Relaxed structures from a DFT study of InMe3 adsorbed on bare rutile TiO2(110)

They can include metastable forms and reference structures, such as a clean host or a free molecule. Learned potentials proposed many of the starting structures, and made any amorphous part.

A slab (C3H21InO78Ti36, net moment 2 μB), relaxed in r2SCAN+rVV10 with the first 54 atoms held:
139
Lattice="10.9719 0 0 3.3121 10.4601 0 0 0 31" pbc="T T F"
H 0.693 0.504 5
H 3.074 2.247 5
H 5.455 3.991 5
H 7.835 5.734 5
H 10.216 7.477 5
H 12.597 9.221 5
H 6.201 1.511 5.433
O 2.484 1.582 5.391
O 4.865 3.325 5.391
H 8.581 3.255 5.433
H 10.962 4.998 5.433
O 7.245 5.068 5.391
H 2.371 6.741 5.433
O 9.626 6.812 5.391
H 4.751 8.485 5.433
O 12.007 8.555 5.391
H 7.132 10.228 5.433
O 3.415 10.299 5.391
O 6.676 0.872 6.001
O 9.057 2.615 6.001
O 11.438 4.358 6.001
O 2.846 6.102 6.001
O 5.227 7.845 6.001
O 7.608 9.588 6.001
Ti 0 0 7.27
Ti 5.486 0 7.27
O 9.032 0.152 7.27
O 4.321 1.591 7.27
Ti 2.381 1.743 7.27
Ti 7.867 1.743 7.27
O 11.413 1.895 7.27
O 6.701 3.335 7.27
Ti 4.761 3.487 7.27
Ti 10.247 3.487 7.27
O 2.821 3.639 7.27
O 9.082 5.078 7.27
Ti 1.656 5.23 7.27
Ti 7.142 5.23 7.27
O 5.202 5.382 7.27
O 11.463 6.821 7.27
Ti 4.037 6.973 7.27
Ti 9.523 6.973 7.27
O 7.583 7.125 7.27
O 2.871 8.565 7.27
Ti 6.417 8.717 7.27
Ti 11.903 8.717 7.27
O 9.963 8.869 7.27
O 5.252 10.308 7.27
O 6.676 0.872 8.538
O 9.057 2.615 8.538
O 11.438 4.358 8.538
O 2.846 6.102 8.538
O 5.227 7.845 8.538
O 7.608 9.588 8.538
O 2.403 1.728 9.312
O 4.781 3.473 9.311
O 7.161 5.22 9.311
O 9.539 6.966 9.312
O 11.921 8.707 9.311
O 3.333 10.448 9.311
Ti 1.216 0.853 10.469
Ti 3.587 2.61 10.473
O 2.426 4.181 10.546
Ti 5.977 4.341 10.469
Ti 11.442 4.34 10.529
O 4.805 5.923 10.548
Ti 2.873 6.102 10.538
Ti 8.343 6.104 10.469
Ti 10.733 7.833 10.473
Ti 13.105 9.59 10.468
O 8.643 0.701 10.56
Ti 6.684 0.856 10.57
O 4.746 1.029 10.573
O 11.026 2.443 10.552
O 7.123 2.772 10.572
O 9.508 4.521 10.564
O 11.878 6.255 10.562
O 7.185 7.669 10.572
O 3.285 7.998 10.562
O 9.574 9.418 10.557
O 5.669 9.74 10.585
Ti 9.073 2.61 10.69
Ti 5.238 7.834 10.683
Ti 7.622 9.578 10.679
O 2.396 1.73 11.855
O 4.778 3.482 11.852
O 7.154 5.225 11.856
O 9.528 6.976 11.854
O 11.917 8.718 11.854
O 3.326 10.454 11.855
O 6.704 0.856 12.548
O 11.444 4.325 12.543
O 2.875 6.092 12.521
O 9.091 2.629 12.576
O 5.218 7.81 12.582
O 7.629 9.574 12.573
Ti 2.402 1.725 13.644
Ti 4.778 3.48 13.641
Ti 7.167 5.209 13.645
Ti 9.531 6.972 13.642
Ti 11.923 8.707 13.642
Ti 3.329 10.45 13.643
Ti 1.733 5.265 13.705
Ti 7.798 1.669 13.858
Ti 10.354 3.542 13.943
O 2.855 3.606 13.926
O 11.466 6.83 13.916
O 9.077 0.12 13.981
O 4.309 1.623 14.005
O 11.453 1.859 14.007
O 6.706 3.351 13.959
O 9.086 5.096 13.986
O 5.244 5.327 14.013
Ti 4.098 6.99 14.042
O 7.624 7.075 13.994
O 2.857 8.585 14.006
Ti 6.449 8.713 14.023
O 10.015 8.814 14.016
O 5.242 10.329 13.987
Ti 8.798 10.436 14.034
O 6.718 0.878 15.075
O 11.481 4.37 15.105
O 2.804 6.044 15.087
O 5.238 7.83 15.128
O 7.621 9.575 15.117
O 9.095 2.597 15.159
H 10.208 1.359 16.392
C 9.406 2.106 16.447
In 1.675 5.22 16.8
H 8.52 1.642 16.885
H 2.411 2.635 16.975
H 3.86 3.659 16.991
H 10.447 6.771 16.973
H 11.897 7.795 16.977
H 9.744 2.929 17.084
C 2.855 3.538 17.397
C 11.447 6.891 17.391
H 2.923 3.426 18.478
H 11.368 7 18.471
